Relaxed structures: Fm-3m LaBi(100) on R32 Ni3S2(10-11)

4 cells of LaBi(100) on 5 of Ni3S2(10-11), with [01-1] along [2-31-1]; the film is strained by −3.6% and −4.6% in the plane and +0.2% along its normal. The learned potential PET-MAD placed the film on the substrate, for up to three pairs of terminations. DFT then relaxed up to 6 Å on each side of the interface, with the rest of the substrate held and the rest of the film rigid, and the same atoms of each slab alone.

The interface (16 Bi, 16 La, 45 Ni and 30 S atoms), relaxed in r2SCAN+rVV10:
107
Lattice="-8.0037 4.0212 0 -4.0993 -8.0423 0 0 0 35.84" pbc="T T F"
S -11.088 -2.97 6.591
S -7.066 -2.97 6.591
S -3.045 -2.97 6.591
S -7.028 1.051 6.591
S -3.006 1.051 6.591
Ni -9.087 -3.802 6.724
Ni -5.066 -3.802 6.724
Ni -9.048 0.219 6.724
Ni -5.027 0.219 6.724
Ni -1.005 0.219 6.724
Ni -7.023 -4.97 7.583
Ni -3.001 -4.97 7.583
Ni -6.984 -0.949 7.583
Ni -2.962 -0.949 7.583
Ni -6.945 3.072 7.583
S -9.02 -4.945 8.614
S -4.999 -4.945 8.614
S -8.981 -0.923 8.614
S -4.96 -0.923 8.614
S -0.939 -0.924 8.614
Ni -3.978 -6.933 8.681
Ni -7.96 -2.912 8.681
Ni -3.939 -2.912 8.681
Ni -7.921 1.109 8.681
Ni -3.9 1.109 8.681
Ni -9.048 -3.977 10.613
Ni -5.027 -3.977 10.613
Ni -9.009 0.044 10.613
Ni -4.988 0.044 10.613
Ni -0.967 0.044 10.613
S -11.036 -2.979 10.659
S -7.015 -2.98 10.659
S -2.994 -2.979 10.659
S -6.976 1.042 10.659
S -2.955 1.042 10.659
Ni -7.027 -5.009 11.637
Ni -3.005 -5.009 11.637
Ni -6.987 -0.988 11.637
Ni -2.966 -0.988 11.637
Ni -6.949 3.034 11.637
S -9.052 -4.99 12.619
S -5.036 -5.005 12.596
S -8.997 -0.97 12.627
S -4.999 -0.972 12.635
S -0.967 -0.96 12.623
Ni -4.055 -6.991 12.654
Ni -8.041 -2.975 12.68
Ni -4.026 -2.974 12.654
Ni -3.992 1.045 12.667
Ni -7.996 1.051 12.669
Ni -5.154 -4.061 14.555
Ni -9.098 -4.023 14.629
S -2.991 -2.986 14.588
Ni -9.04 0.042 14.642
Ni -1.009 0.066 14.619
S -11.081 -3.002 14.657
S -7.106 -3.038 14.722
Ni -5.088 0.024 14.659
S -7.084 1.032 14.715
S -3.058 0.998 14.671
Ni -3.039 -5.008 15.579
Ni -3.018 -0.961 15.701
Ni -7.032 3.002 15.729
Ni -7.092 -5.129 15.754
Ni -7.067 -0.999 15.768
Ni -4.112 -2.995 16.484
S -9.115 -5.032 16.589
S -5.037 -4.982 16.634
S -5.068 -1.118 16.6
S -9.069 -1.015 16.64
Ni -4.01 -6.93 16.734
S -1.023 -0.772 16.654
Ni -8.088 -3.076 16.782
Ni -4.46 0.911 16.915
Ni -8.403 1.147 16.86
La -2.146 1.054 18.841
La -6.243 3.024 19.096
La -4.272 -3.035 19.186
Bi -3.248 -6.07 19.346
Bi -7.308 -3.965 19.322
La -8.202 -0.991 19.329
Bi -1.24 -2.065 19.413
Bi -5.128 0.089 19.428
Bi -2.199 0.988 22.541
La -3.283 -6.064 22.61
La -7.276 -4.044 22.602
Bi -4.242 -3.035 22.596
Bi -6.194 2.993 22.613
La -1.213 -2.02 22.662
Bi -8.25 -1.019 22.671
La -5.209 -0.014 22.671
Bi -3.27 -6.053 25.941
Bi -7.272 -4.042 25.941
Bi -1.22 -2.032 25.941
Bi -5.222 -0.021 25.941
La -4.245 -3.038 25.974
La -8.247 -1.028 25.974
La -2.195 0.983 25.974
La -6.197 2.994 25.974
La -3.268 -6.047 29.166
La -7.27 -4.036 29.166
La -1.219 -2.026 29.166
La -5.221 -0.015 29.166
Bi -4.245 -3.032 29.308
Bi -8.247 -1.021 29.308
Bi -2.196 0.99 29.308
Bi -6.198 3 29.308

The strained slab of Fm-3m LaBi(100) alone (16 Bi and 16 La atoms), relaxed in r2SCAN+rVV10:
32
Lattice="-8.0037 4.0212 0 -4.0993 -8.0423 0 0 0 24" pbc="T T F"
Bi -3.294 -6.074 6.915
Bi -7.296 -4.064 6.916
Bi -1.244 -2.053 6.916
Bi -5.247 -0.042 6.915
La -4.27 -3.058 7.091
La -8.272 -1.048 7.091
La -2.221 0.963 7.09
La -6.223 2.973 7.09
La -3.295 -6.076 10.319
La -7.297 -4.066 10.321
La -1.245 -2.055 10.321
La -5.247 -0.045 10.32
Bi -4.271 -3.061 10.364
Bi -8.273 -1.05 10.364
Bi -2.221 0.961 10.364
Bi -6.223 2.971 10.364
Bi -3.295 -6.079 13.661
Bi -7.297 -4.069 13.661
La -4.27 -3.064 13.694
Bi -1.245 -2.058 13.661
La -8.272 -1.054 13.694
Bi -5.247 -0.047 13.661
La -2.22 0.957 13.694
La -6.222 2.967 13.694
La -3.293 -6.073 16.886
La -7.295 -4.062 16.886
La -1.244 -2.052 16.886
La -5.245 -0.041 16.886
Bi -4.27 -3.058 17.028
Bi -8.272 -1.047 17.028
Bi -2.22 0.963 17.028
Bi -6.222 2.974 17.028
